Relaxed structures from a DFT study of an adatom of Ge on free-standing monolayer 2H-WSe2

They can include metastable forms and reference structures, such as a clean host or a free molecule. Learned potentials proposed many of the starting structures, and made any amorphous part.

A slab (GeSe162W81, charge +2), relaxed in r2SCAN+rVV10:
244
Lattice="29.6926 0 0 -14.8463 25.7145 0 0 0 19" pbc="T T F"
Se 13.195 1.906 7.044
Se 16.496 1.906 7.044
Se 11.547 4.762 7.044
Se 14.846 4.762 7.038
Se 18.145 4.762 7.044
Se 9.898 7.618 7.044
Se 13.197 7.619 7.036
Se 16.495 7.619 7.036
Se 19.795 7.618 7.044
Se 8.248 10.475 7.044
Se 11.547 10.476 7.038
Se 14.846 10.476 7.036
Se 18.145 10.476 7.038
Se 21.444 10.475 7.044
Se -6.6 13.333 7.046
Se -3.3 13.329 7.048
Se 0 13.327 7.049
Se 3.299 13.329 7.048
Se 6.599 13.333 7.045
Se 9.899 13.334 7.044
Se 13.197 13.333 7.044
Se 16.495 13.333 7.044
Se 19.794 13.334 7.044
Se -4.953 16.192 7.048
Se -1.652 16.19 7.045
Se 1.651 16.19 7.045
Se 4.953 16.192 7.048
Se 0 19.05 7.045
Se -3.305 19.051 7.05
Se 3.305 19.051 7.05
Se -1.654 21.908 7.049
Se 1.653 21.908 7.048
Se 0 24.763 7.046
Se 3.298 1.904 7.132
Se 6.593 1.908 7.095
Se 9.894 1.907 7.06
Se 19.798 1.907 7.06
Se 23.099 1.909 7.095
Se 26.394 1.904 7.132
Se -1.653 4.738 7.13
Se 1.653 4.738 7.13
Se 4.949 4.755 7.095
Se 8.248 4.762 7.063
Se 21.444 4.762 7.063
Se 24.743 4.755 7.095
Se -3.3 7.608 7.078
Se 0 7.595 7.094
Se 3.299 7.608 7.078
Se 6.598 7.615 7.06
Se 23.094 7.615 7.06
Se -4.949 10.471 7.054
Se -1.649 10.463 7.062
Se 1.648 10.463 7.062
Se 4.948 10.471 7.053
Se -8.253 16.193 7.054
Se 8.252 16.193 7.053
Se 11.55 16.192 7.06
Se 14.846 16.191 7.063
Se 18.142 16.192 7.06
Se -9.907 19.053 7.078
Se -6.609 19.055 7.062
Se 6.609 19.055 7.062
Se 9.906 19.053 7.078
Se 13.202 19.05 7.095
Se 16.489 19.05 7.095
Se -11.569 21.914 7.13
Se -8.269 21.917 7.094
Se -4.96 21.91 7.063
Se 4.96 21.91 7.062
Se 8.269 21.917 7.094
Se 11.569 21.914 7.13
Se 14.846 21.906 7.132
Se -9.916 24.777 7.13
Se -6.608 24.767 7.078
Se -3.304 24.764 7.054
Se 3.303 24.764 7.054
Se 6.607 24.767 7.078
Se 9.916 24.777 7.13
Se 0 1.875 7.228
Se -13.223 24.777 7.228
Se 13.222 24.777 7.228
W 9.902 0.004 8.729
W 13.198 0.003 8.713
W 16.494 0.003 8.713
W 19.79 0.004 8.729
W 8.259 2.865 8.738
W 11.552 2.861 8.715
W 14.846 2.86 8.707
W 18.14 2.861 8.715
W 21.433 2.865 8.738
W 6.611 5.72 8.738
W 9.904 5.718 8.716
W 13.199 5.717 8.705
W 16.493 5.717 8.705
W 19.788 5.718 8.716
W 23.081 5.72 8.738
W -1.653 8.569 8.742
W 1.653 8.569 8.742
W 4.955 8.574 8.729
W 8.254 8.574 8.714
W 11.55 8.572 8.705
W 14.846 8.571 8.701
W 18.142 8.572 8.705
W 21.438 8.574 8.715
W 24.737 8.574 8.729
W -3.301 11.427 8.719
W 0 11.426 8.722
W 3.301 11.427 8.719
W 6.601 11.428 8.712
W 9.9 11.427 8.707
W 13.197 11.425 8.704
W 16.495 11.425 8.705
W 19.792 11.427 8.707
W 23.091 11.428 8.712
W -4.951 14.285 8.712
W -1.651 14.284 8.712
W 1.65 14.284 8.712
W 4.95 14.285 8.711
W 8.249 14.283 8.712
W 11.548 14.279 8.714
W 14.846 14.277 8.716
W 18.144 14.279 8.714
W 21.443 14.283 8.713
W -6.601 17.142 8.719
W -3.301 17.143 8.712
W 0 17.143 8.709
W 3.3 17.143 8.712
W 6.6 17.142 8.719
W 9.898 17.136 8.729
W 13.198 17.129 8.738
W 16.494 17.129 8.738
W 19.794 17.136 8.729
W -8.252 19.998 8.742
W -4.951 20.001 8.722
W -1.651 20.001 8.712
W 1.65 20.001 8.712
W 4.951 20.001 8.722
W 8.252 19.998 8.742
W -6.599 22.862 8.743
W -3.3 22.86 8.719
W 0 22.859 8.712
W 3.299 22.86 8.719
W 6.598 22.862 8.742
W 3.326 0.042 8.828
W 6.612 0.008 8.766
W 23.08 0.008 8.766
W 26.366 0.042 8.827
W 1.699 2.859 8.827
W 4.963 2.865 8.783
W 24.729 2.865 8.783
W 27.993 2.859 8.828
W 0 5.707 8.785
W 3.314 5.722 8.765
W 26.378 5.722 8.766
W 11.547 19.983 8.766
W 14.846 19.983 8.783
W 18.145 19.983 8.765
W 13.22 22.813 8.828
W 16.472 22.813 8.828
W -9.904 22.861 8.785
W 9.904 22.861 8.785
W 0 0 8.925
Se 6.638 1.918 10.428
Se 9.918 1.911 10.393
Se 13.203 1.908 10.377
Se 16.489 1.908 10.377
Se 19.774 1.911 10.393
Se 23.054 1.918 10.428
Se 4.98 4.79 10.427
Se 8.27 4.775 10.397
Se 11.558 4.768 10.378
Se 14.846 4.766 10.371
Se 18.134 4.768 10.378
Se 21.422 4.775 10.397
Se 24.712 4.79 10.428
Se -3.314 7.643 10.412
Se 0 7.639 10.419
Se 3.314 7.643 10.411
Se 6.614 7.634 10.393
Se 9.908 7.626 10.377
Se 13.2 7.621 10.369
Se 16.492 7.621 10.369
Se 19.784 7.626 10.378
Se 23.078 7.634 10.393
Se -4.956 10.486 10.385
Se -1.653 10.487 10.392
Se 1.652 10.487 10.392
Se 4.956 10.486 10.385
Se 8.254 10.48 10.377
Se 11.55 10.474 10.371
Se 14.846 10.472 10.369
Se 18.142 10.474 10.371
Se 21.438 10.48 10.377
Se -6.6 13.333 10.377
Se -3.301 13.337 10.379
Se 0 13.338 10.38
Se 3.3 13.337 10.378
Se 6.599 13.333 10.377
Se 9.897 13.326 10.377
Se 13.196 13.321 10.377
Se 16.496 13.321 10.377
Se 19.795 13.326 10.377
Se -8.243 16.179 10.385
Se -4.947 16.188 10.379
Se -1.649 16.191 10.375
Se 1.649 16.191 10.375
Se 4.946 16.188 10.379
Se 8.243 16.179 10.385
Se 11.542 16.169 10.393
Se 14.846 16.164 10.397
Se 18.15 16.169 10.393
Se -9.884 19.023 10.412
Se -6.591 19.04 10.393
Se -3.295 19.045 10.38
Se 0 19.047 10.375
Se 3.295 19.045 10.38
Se 6.59 19.04 10.392
Se 9.884 19.023 10.412
Se 13.188 19.006 10.427
Se 16.504 19.006 10.427
Se -8.231 21.895 10.419
Se -4.938 21.902 10.393
Se -1.646 21.904 10.379
Se 1.646 21.904 10.379
Se 4.938 21.902 10.393
Se 8.23 21.895 10.419
Se -6.571 24.763 10.412
Se -3.287 24.763 10.386
Se 0 24.763 10.378
Se 3.287 24.763 10.386
Se 6.57 24.763 10.412
Se 3.358 1.939 10.501
Se 26.334 1.939 10.501
Se 0 2.057 10.523
Se -1.679 4.807 10.455
Se 1.678 4.807 10.455
Se 14.846 21.837 10.501
Se -11.523 21.857 10.455
Se 11.522 21.858 10.455
Se -13.065 24.686 10.523
Se 13.064 24.686 10.522
Se -9.845 24.764 10.455
Se 9.844 24.764 10.455
Ge 0 0 11.964

A slab (GeSe72W36, charge +1, net moment 1 μB), relaxed in rev-vdW-DF2:
109
Lattice="19.8263 0 0 -9.9132 17.1701 0 0 0 19" pbc="T T F"
Se 6.608 1.907 6.846
Se 9.913 1.907 6.84
Se 13.218 1.907 6.846
Se -1.653 4.764 6.846
Se 1.653 4.764 6.847
Se 4.958 4.767 6.841
Se 8.261 4.767 6.836
Se 11.565 4.767 6.835
Se 14.868 4.767 6.84
Se -3.304 7.629 6.837
Se 0 7.629 6.839
Se 3.304 7.629 6.838
Se 6.608 7.628 6.835
Se 9.913 7.627 6.833
Se 13.218 7.628 6.835
Se -4.957 10.492 6.84
Se -1.653 10.495 6.84
Se 1.653 10.495 6.84
Se 4.956 10.492 6.84
Se 8.261 10.489 6.841
Se 11.565 10.489 6.841
Se 9.913 13.345 6.843
Se 0 13.358 6.844
Se -1.653 16.218 6.845
Se 1.654 16.218 6.845
Se 0 1.896 6.862
Se 3.307 1.908 6.851
Se 16.519 1.908 6.851
Se -6.612 13.354 6.855
Se -3.311 13.361 6.851
Se 3.312 13.361 6.851
Se 6.612 13.354 6.855
Se -8.263 16.217 6.897
Se -4.962 16.225 6.858
Se 4.962 16.225 6.859
Se 8.263 16.217 6.898
W 6.614 0.003 8.532
W 9.913 0.003 8.525
W 13.213 0.003 8.533
W 1.658 2.86 8.536
W 4.961 2.866 8.532
W 8.263 2.863 8.523
W 11.563 2.863 8.522
W 14.865 2.867 8.531
W 18.169 2.861 8.536
W 0 5.723 8.525
W 3.308 5.723 8.523
W 6.612 5.722 8.519
W 9.913 5.721 8.517
W 13.215 5.722 8.519
W 16.518 5.724 8.522
W -1.653 8.584 8.52
W 1.653 8.585 8.52
W 4.957 8.582 8.519
W 8.262 8.578 8.518
W 11.564 8.578 8.518
W 14.869 8.582 8.519
W -3.307 11.446 8.524
W 0 11.448 8.523
W 3.306 11.446 8.524
W 6.608 11.438 8.527
W 9.913 11.436 8.528
W 13.218 11.438 8.527
W -4.964 14.314 8.538
W -1.652 14.311 8.528
W 1.652 14.311 8.528
W 4.964 14.314 8.539
W 8.278 14.27 8.544
W 11.548 14.27 8.544
W 0 0.022 8.568
W 3.324 0.027 8.55
W 16.502 0.027 8.55
Se 0 1.944 10.231
Se 3.319 1.932 10.229
Se 6.618 1.914 10.211
Se 9.913 1.911 10.206
Se 13.209 1.914 10.211
Se 16.508 1.933 10.229
Se -1.656 4.78 10.208
Se 1.656 4.779 10.209
Se 4.963 4.779 10.207
Se 8.264 4.771 10.202
Se 11.563 4.772 10.202
Se 14.864 4.779 10.206
Se -3.305 7.632 10.202
Se 0 7.634 10.203
Se 3.305 7.632 10.202
Se 6.61 7.628 10.201
Se 9.913 7.625 10.2
Se 13.217 7.628 10.2
Se -4.954 10.484 10.206
Se -1.652 10.491 10.203
Se 1.652 10.491 10.204
Se 4.954 10.484 10.206
Se 8.259 10.476 10.206
Se 11.567 10.476 10.206
Se -6.602 13.332 10.218
Se 6.603 13.332 10.219
Se 9.914 13.317 10.237
Se -3.302 13.352 10.209
Se 0 13.353 10.208
Se 3.302 13.352 10.21
Se -8.227 16.177 10.226
Se -4.936 16.221 10.223
Se -1.646 16.217 10.211
Se 1.645 16.217 10.211
Se 4.936 16.221 10.223
Se 8.227 16.177 10.226
Ge 9.909 16.447 12.167

A slab (GeSe162W81, charge +1, net moment 1 μB), relaxed in r2SCAN+rVV10:
244
Lattice="29.6926 0 0 -14.8463 25.7145 0 0 0 19" pbc="T T F"
Se 9.898 7.615 6.849
Se 13.197 7.615 6.847
Se 16.496 7.615 6.847
Se 19.794 7.615 6.849
Se -4.95 10.474 6.845
Se -1.65 10.474 6.846
Se 1.65 10.474 6.846
Se 4.95 10.474 6.845
Se 8.249 10.474 6.845
Se 11.547 10.473 6.844
Se 14.846 10.473 6.844
Se 18.145 10.473 6.844
Se 21.444 10.474 6.845
Se -6.599 13.334 6.845
Se -3.3 13.335 6.844
Se 0 13.334 6.844
Se 3.3 13.335 6.844
Se 6.599 13.334 6.845
Se 9.897 13.332 6.845
Se 13.196 13.33 6.845
Se 16.496 13.33 6.845
Se 19.795 13.332 6.845
Se -4.951 16.195 6.85
Se -1.65 16.195 6.848
Se 1.65 16.195 6.848
Se 4.951 16.195 6.85
Se 0 1.895 6.892
Se 3.304 1.902 6.887
Se 6.598 1.904 6.88
Se 9.897 1.904 6.867
Se 13.196 1.904 6.861
Se 16.496 1.904 6.861
Se 19.796 1.904 6.867
Se 23.095 1.904 6.88
Se 26.389 1.902 6.887
Se -1.652 4.755 6.872
Se 1.652 4.755 6.872
Se 4.952 4.757 6.868
Se 8.249 4.758 6.861
Se 11.547 4.759 6.856
Se 14.846 4.759 6.854
Se 18.145 4.759 6.856
Se 21.443 4.758 6.861
Se 24.741 4.757 6.868
Se -3.301 7.615 6.854
Se 0 7.613 6.855
Se 3.301 7.615 6.854
Se 6.6 7.616 6.852
Se 23.093 7.616 6.852
Se -8.249 16.193 6.852
Se 8.249 16.193 6.852
Se 11.546 16.189 6.853
Se 14.846 16.187 6.852
Se 18.146 16.189 6.853
Se 13.196 19.045 6.868
Se 16.497 19.045 6.868
Se -9.899 19.05 6.867
Se -6.603 19.055 6.862
Se -3.302 19.054 6.857
Se 0 19.053 6.855
Se 3.302 19.054 6.857
Se 6.603 19.055 6.862
Se 9.899 19.05 6.867
Se -11.551 21.907 6.89
Se -8.258 21.914 6.883
Se -4.954 21.911 6.869
Se -1.652 21.91 6.862
Se 1.651 21.91 6.862
Se 4.954 21.911 6.869
Se 8.258 21.914 6.883
Se 11.551 21.907 6.89
Se 14.846 21.897 6.879
Se -13.197 24.763 6.933
Se -9.905 24.772 6.897
Se -6.602 24.765 6.878
Se -3.301 24.764 6.867
Se 0 24.764 6.863
Se 3.301 24.764 6.867
Se 6.602 24.765 6.878
Se 9.905 24.772 6.897
Se 13.197 24.763 6.934
W 9.899 0.003 8.537
W 13.197 0.002 8.529
W 16.495 0.002 8.529
W 19.793 0.003 8.537
W 1.655 2.859 8.549
W 4.954 2.864 8.548
W 8.252 2.861 8.536
W 11.549 2.859 8.527
W 14.846 2.858 8.524
W 18.143 2.859 8.527
W 21.44 2.861 8.536
W 24.739 2.864 8.548
W 28.037 2.859 8.549
W -3.304 5.717 8.529
W 0 5.716 8.53
W 3.304 5.717 8.529
W 6.603 5.717 8.526
W 9.9 5.716 8.521
W 13.198 5.715 8.517
W 16.495 5.715 8.517
W 19.792 5.716 8.521
W 23.089 5.717 8.526
W -4.951 8.573 8.515
W -1.65 8.572 8.516
W 1.65 8.572 8.516
W 4.951 8.573 8.515
W 8.25 8.572 8.513
W 11.548 8.571 8.512
W 14.846 8.57 8.511
W 18.144 8.571 8.512
W 21.442 8.572 8.513
W -6.599 11.428 8.509
W -3.3 11.429 8.509
W 0 11.429 8.509
W 3.3 11.429 8.509
W 6.599 11.428 8.509
W 9.898 11.427 8.509
W 13.197 11.425 8.509
W 16.496 11.425 8.509
W 19.794 11.427 8.509
W -8.248 14.284 8.512
W -4.95 14.286 8.511
W -1.65 14.286 8.51
W 1.65 14.286 8.51
W 4.95 14.286 8.511
W 8.249 14.283 8.512
W 11.547 14.28 8.512
W 14.846 14.279 8.512
W 18.146 14.28 8.512
W -6.6 17.143 8.519
W -3.3 17.144 8.516
W 0 17.144 8.515
W 3.3 17.144 8.516
W 6.6 17.143 8.519
W 9.898 17.138 8.522
W 13.197 17.132 8.523
W 16.496 17.132 8.523
W 19.795 17.138 8.522
W -8.251 19.999 8.535
W -4.951 20.002 8.528
W -1.65 20.002 8.523
W 1.65 20.002 8.523
W 4.951 20.002 8.528
W 8.251 19.999 8.535
W 11.547 19.99 8.541
W 14.846 19.984 8.541
W 18.146 19.99 8.541
W -6.599 22.861 8.542
W -3.3 22.859 8.531
W 0 22.859 8.528
W 3.3 22.859 8.531
W 6.599 22.861 8.542
W 0 0.024 8.58
W 3.316 0.027 8.574
W 6.604 0.004 8.552
W 23.089 0.004 8.552
W 26.376 0.027 8.574
W 13.212 22.82 8.564
W 16.48 22.82 8.563
W -9.905 22.862 8.558
W 9.905 22.862 8.558
Se 0 1.945 10.225
Se 3.312 1.935 10.229
Se 6.611 1.916 10.211
Se 9.905 1.91 10.199
Se 13.199 1.908 10.192
Se 16.493 1.908 10.192
Se 19.787 1.91 10.199
Se 23.082 1.916 10.211
Se 26.38 1.935 10.229
Se -1.654 4.779 10.2
Se 1.654 4.779 10.2
Se 4.957 4.78 10.2
Se 8.255 4.772 10.193
Se 11.551 4.768 10.187
Se 14.846 4.766 10.185
Se 18.142 4.768 10.187
Se 21.438 4.772 10.193
Se 24.735 4.78 10.2
Se -3.302 7.63 10.185
Se 0 7.629 10.185
Se 3.302 7.63 10.185
Se 6.602 7.628 10.183
Se 9.901 7.624 10.181
Se 13.198 7.622 10.179
Se 16.495 7.622 10.179
Se 19.792 7.624 10.181
Se 23.09 7.628 10.183
Se -4.95 10.48 10.176
Se -1.65 10.481 10.176
Se 1.65 10.481 10.176
Se 4.95 10.48 10.176
Se 8.249 10.478 10.176
Se 11.548 10.476 10.175
Se 14.846 10.474 10.175
Se 18.145 10.476 10.175
Se 21.444 10.478 10.176
Se -6.598 13.331 10.175
Se -3.299 13.334 10.174
Se 0 13.334 10.174
Se 3.299 13.334 10.174
Se 6.598 13.331 10.175
Se 9.897 13.328 10.176
Se 13.196 13.326 10.177
Se 16.496 13.326 10.177
Se 19.796 13.328 10.176
Se -8.246 16.182 10.183
Se -4.948 16.187 10.18
Se -1.649 16.188 10.178
Se 1.649 16.188 10.178
Se 4.948 16.187 10.18
Se 8.246 16.182 10.183
Se 11.545 16.177 10.184
Se 14.846 16.175 10.185
Se 18.147 16.177 10.184
Se -9.893 19.032 10.198
Se -6.596 19.042 10.192
Se -3.298 19.044 10.187
Se 0 19.045 10.185
Se 3.298 19.044 10.187
Se 6.596 19.041 10.192
Se 9.893 19.032 10.198
Se 13.194 19.022 10.199
Se 16.498 19.022 10.199
Se -11.54 21.879 10.219
Se -8.244 21.899 10.208
Se -4.945 21.902 10.199
Se -1.648 21.903 10.192
Se 1.648 21.903 10.192
Se 4.945 21.902 10.199
Se 8.243 21.899 10.208
Se 11.54 21.879 10.219
Se 14.846 21.859 10.232
Se -13.176 24.725 10.231
Se 13.176 24.725 10.231
Se -9.877 24.766 10.226
Se -6.586 24.763 10.209
Se -3.294 24.763 10.198
Se 0 24.763 10.194
Se 3.294 24.763 10.198
Se 6.586 24.763 10.209
Se 9.876 24.766 10.226
Ge 14.846 24.931 12.156

A slab (GeSe72W36, net moment 2 μB), relaxed in rev-vdW-DF2:
109
Lattice="19.8263 0 0 -9.9132 17.1701 0 0 0 19" pbc="T T F"
Se -0.002 1.917 6.591
Se 3.307 1.917 6.591
Se 6.609 1.908 6.605
Se 9.914 1.908 6.603
Se 13.217 1.908 6.603
Se 16.522 1.908 6.605
Se -1.653 4.772 6.603
Se 1.652 4.768 6.608
Se 4.958 4.772 6.603
Se 8.261 4.77 6.603
Se 11.565 4.77 6.604
Se 14.87 4.77 6.603
Se -3.304 7.631 6.605
Se 0 7.631 6.605
Se 3.304 7.631 6.605
Se 6.608 7.631 6.606
Se 9.913 7.631 6.603
Se 13.218 7.631 6.603
Se -4.955 10.491 6.603
Se -1.652 10.493 6.605
Se 1.652 10.493 6.607
Se 4.956 10.493 6.605
Se 8.26 10.491 6.603
Se 11.565 10.493 6.605
Se -6.602 13.348 6.591
Se 9.906 13.348 6.591
Se -3.305 13.355 6.608
Se 0 13.354 6.605
Se 3.304 13.354 6.605
Se 6.61 13.355 6.608
Se -8.261 16.216 6.62
Se -4.947 16.214 6.591
Se -1.65 16.216 6.603
Se 1.652 16.216 6.605
Se 4.954 16.216 6.603
Se 8.252 16.214 6.591
W 3.336 0.018 8.271
W 9.913 0.001 8.285
W 13.218 0.001 8.285
W 19.795 0.018 8.271
W -1.648 2.864 8.283
W 1.652 2.852 8.283
W 4.953 2.864 8.283
W 8.262 2.863 8.284
W 11.565 2.861 8.284
W 14.868 2.862 8.284
W -3.305 5.723 8.285
W -0.002 5.724 8.286
W 3.307 5.724 8.286
W 6.61 5.723 8.285
W 9.913 5.724 8.285
W 13.218 5.724 8.285
W -4.957 8.585 8.285
W -1.652 8.585 8.287
W 1.652 8.584 8.287
W 4.956 8.585 8.287
W 8.262 8.585 8.286
W 11.565 8.583 8.284
W -6.605 11.449 8.283
W -3.305 11.445 8.286
W -0.001 11.447 8.287
W 3.305 11.447 8.287
W 6.61 11.445 8.286
W 9.909 11.449 8.283
W -4.965 14.313 8.283
W -1.651 14.31 8.286
W 1.652 14.308 8.287
W 4.955 14.31 8.286
W 8.27 14.314 8.284
W 11.565 14.272 8.271
W -3.304 17.166 8.283
W 6.609 17.166 8.283
Se -8.261 16.216 9.915
Se -0.002 1.906 9.971
Se 3.306 1.906 9.971
Se 6.608 1.907 9.963
Se 9.913 1.908 9.966
Se 13.218 1.908 9.966
Se 16.522 1.908 9.963
Se -1.653 4.769 9.967
Se 1.652 4.764 9.963
Se 4.958 4.769 9.967
Se 8.262 4.769 9.966
Se 11.565 4.769 9.965
Se 14.869 4.769 9.966
Se -3.305 7.631 9.966
Se 0 7.63 9.968
Se 3.304 7.63 9.968
Se 6.609 7.631 9.966
Se 9.914 7.631 9.966
Se 13.217 7.631 9.966
Se -4.957 10.492 9.967
Se -1.653 10.493 9.968
Se 1.652 10.493 9.968
Se 4.957 10.493 9.968
Se 8.262 10.492 9.967
Se 11.565 10.493 9.963
Se -6.611 13.353 9.971
Se -3.309 13.357 9.963
Se -0.001 13.355 9.968
Se 3.305 13.355 9.968
Se 6.613 13.357 9.963
Se 9.915 13.354 9.971
Se -4.957 16.219 9.971
Se -1.652 16.217 9.967
Se 1.652 16.217 9.966
Se 4.956 16.217 9.967
Se 8.261 16.219 9.971
Ge -8.259 16.214 12.409

A slab (GeSe162W81, net moment 2 μB), relaxed in r2SCAN+rVV10:
244
Lattice="29.6926 0 0 -14.8463 25.7145 0 0 0 19" pbc="T T F"
Se -0.002 1.913 6.62
Se 3.302 1.913 6.62
Se 6.598 1.905 6.632
Se 9.898 1.905 6.631
Se 13.197 1.905 6.633
Se 16.496 1.905 6.633
Se 19.795 1.905 6.633
Se 23.094 1.905 6.631
Se 26.393 1.905 6.632
Se -1.65 4.764 6.631
Se 1.65 4.761 6.635
Se 4.95 4.765 6.631
Se 8.248 4.762 6.632
Se 11.547 4.762 6.633
Se 14.846 4.762 6.633
Se 18.145 4.762 6.633
Se 21.445 4.762 6.633
Se 24.744 4.762 6.631
Se -3.299 7.619 6.633
Se 0 7.619 6.633
Se 3.299 7.619 6.633
Se 6.598 7.619 6.633
Se 9.898 7.619 6.633
Se 13.197 7.619 6.633
Se 16.496 7.619 6.633
Se 19.795 7.619 6.633
Se 23.094 7.619 6.633
Se -4.949 10.476 6.633
Se -1.65 10.476 6.633
Se 1.65 10.476 6.633
Se 4.949 10.476 6.633
Se 8.248 10.476 6.633
Se 11.547 10.476 6.633
Se 14.846 10.476 6.633
Se 18.145 10.476 6.633
Se 21.445 10.476 6.633
Se -6.598 13.334 6.633
Se -3.299 13.334 6.633
Se 0 13.334 6.633
Se 3.299 13.334 6.633
Se 6.598 13.334 6.633
Se 9.897 13.334 6.633
Se 13.197 13.334 6.633
Se 16.496 13.333 6.633
Se 19.795 13.334 6.633
Se -8.248 16.191 6.633
Se -4.949 16.191 6.633
Se -1.65 16.191 6.633
Se 1.65 16.191 6.633
Se 4.949 16.191 6.633
Se 8.248 16.191 6.633
Se 11.547 16.191 6.633
Se 14.846 16.19 6.632
Se 18.146 16.19 6.632
Se -9.896 19.046 6.631
Se -6.598 19.048 6.633
Se -3.299 19.048 6.633
Se 0 19.048 6.633
Se 3.299 19.048 6.633
Se 6.598 19.048 6.633
Se 9.897 19.048 6.633
Se 13.195 19.046 6.631
Se 16.496 19.048 6.632
Se -11.541 21.899 6.62
Se -8.248 21.905 6.635
Se -4.949 21.905 6.633
Se -1.65 21.905 6.633
Se 1.65 21.905 6.633
Se 4.949 21.905 6.633
Se 8.248 21.905 6.633
Se 11.548 21.905 6.635
Se 14.84 21.899 6.62
Se -13.197 24.762 6.647
Se -9.889 24.76 6.62
Se -6.596 24.762 6.631
Se -3.299 24.762 6.633
Se 0 24.762 6.633
Se 3.299 24.762 6.633
Se 6.598 24.762 6.633
Se 9.895 24.762 6.631
Se 13.188 24.76 6.62
W 3.328 0.017 8.285
W 9.898 0.001 8.297
W 13.197 0 8.297
W 16.496 0 8.297
W 19.795 0 8.297
W 23.094 0.001 8.297
W 29.664 0.017 8.285
W 1.65 2.849 8.295
W -1.647 2.859 8.294
W 4.946 2.859 8.295
W 8.249 2.858 8.296
W 11.547 2.857 8.297
W 14.846 2.857 8.297
W 18.146 2.857 8.297
W 21.445 2.857 8.297
W 24.743 2.858 8.296
W -3.3 5.714 8.297
W -0.002 5.715 8.298
W 3.301 5.715 8.298
W 6.599 5.714 8.297
W 9.898 5.714 8.297
W 13.197 5.714 8.297
W 16.496 5.714 8.297
W 19.795 5.714 8.297
W 23.094 5.714 8.297
W -4.949 8.572 8.297
W -1.65 8.572 8.297
W 1.65 8.571 8.298
W 4.949 8.572 8.297
W 8.248 8.572 8.297
W 11.547 8.572 8.297
W 14.846 8.572 8.297
W 18.145 8.572 8.297
W 21.445 8.572 8.297
W -6.598 11.429 8.297
W -3.299 11.429 8.297
W 0 11.429 8.297
W 3.299 11.429 8.297
W 6.598 11.429 8.297
W 9.897 11.429 8.297
W 13.197 11.429 8.297
W 16.496 11.429 8.297
W 19.795 11.429 8.297
W -8.248 14.286 8.297
W -4.949 14.286 8.297
W -1.65 14.286 8.297
W 1.65 14.286 8.297
W 4.949 14.286 8.297
W 8.248 14.286 8.297
W 11.547 14.286 8.297
W 14.846 14.286 8.297
W 18.146 14.286 8.297
W -9.898 17.143 8.297
W -6.598 17.143 8.298
W -3.299 17.143 8.297
W 0 17.143 8.297
W 3.299 17.143 8.297
W 6.598 17.143 8.297
W 9.897 17.143 8.298
W 13.197 17.143 8.297
W 16.496 17.142 8.296
W -11.544 20.002 8.295
W -8.249 19.998 8.298
W -4.949 20 8.298
W -1.65 20 8.297
W 1.65 20 8.297
W 4.949 20 8.297
W 8.248 20 8.298
W 11.548 19.998 8.298
W 14.843 20.002 8.295
W 16.496 22.824 8.285
W -9.904 22.861 8.295
W -6.597 22.859 8.298
W -3.299 22.857 8.298
W 0 22.857 8.297
W 3.299 22.857 8.297
W 6.598 22.857 8.297
W 9.896 22.859 8.298
W 13.204 22.862 8.295
W -8.248 25.711 8.294
W 11.547 25.711 8.294
Se -13.197 24.762 9.917
Se -0.002 1.905 9.965
Se 3.301 1.905 9.965
Se 6.598 1.905 9.959
Se 9.898 1.905 9.962
Se 13.197 1.905 9.962
Se 16.496 1.905 9.962
Se 19.795 1.905 9.962
Se 23.094 1.905 9.962
Se 26.394 1.905 9.958
Se -1.651 4.762 9.962
Se 1.65 4.757 9.959
Se 4.95 4.762 9.962
Se 8.248 4.762 9.962
Se 11.547 4.762 9.962
Se 14.846 4.762 9.962
Se 18.145 4.762 9.962
Se 21.445 4.762 9.962
Se 24.743 4.762 9.962
Se -3.299 7.619 9.962
Se 0 7.619 9.963
Se 3.299 7.619 9.963
Se 6.598 7.619 9.962
Se 9.898 7.619 9.962
Se 13.197 7.619 9.962
Se 16.496 7.619 9.962
Se 19.795 7.619 9.962
Se 23.094 7.619 9.962
Se -4.949 10.476 9.962
Se -1.65 10.476 9.962
Se 1.65 10.476 9.962
Se 4.949 10.476 9.962
Se 8.248 10.476 9.962
Se 11.547 10.476 9.962
Se 14.846 10.476 9.962
Se 18.145 10.476 9.962
Se 21.445 10.476 9.962
Se -6.598 13.334 9.962
Se -3.299 13.334 9.962
Se 0 13.334 9.962
Se 3.299 13.334 9.962
Se 6.598 13.334 9.962
Se 9.897 13.334 9.962
Se 13.197 13.334 9.962
Se 16.496 13.333 9.962
Se 19.795 13.334 9.962
Se -8.248 16.19 9.962
Se -4.949 16.191 9.962
Se -1.65 16.191 9.962
Se 1.65 16.191 9.962
Se 4.949 16.191 9.962
Se 8.248 16.191 9.962
Se 11.547 16.19 9.962
Se 14.847 16.19 9.962
Se 18.145 16.19 9.962
Se -9.898 19.047 9.962
Se -6.599 19.048 9.963
Se -3.299 19.048 9.962
Se 0 19.048 9.962
Se 3.299 19.048 9.962
Se 6.598 19.048 9.962
Se 9.898 19.048 9.963
Se 13.198 19.047 9.962
Se 16.496 19.048 9.959
Se -11.548 21.903 9.965
Se -8.252 21.907 9.959
Se -4.949 21.905 9.963
Se -1.65 21.905 9.962
Se 1.65 21.905 9.962
Se 4.949 21.905 9.962
Se 8.248 21.905 9.963
Se 11.551 21.907 9.959
Se 14.848 21.903 9.965
Se -9.897 24.764 9.965
Se -6.598 24.763 9.962
Se -3.299 24.762 9.962
Se 0 24.762 9.962
Se 3.299 24.762 9.962
Se 6.598 24.762 9.962
Se 9.897 24.763 9.962
Se 13.196 24.764 9.965
Ge -13.195 24.76 12.38
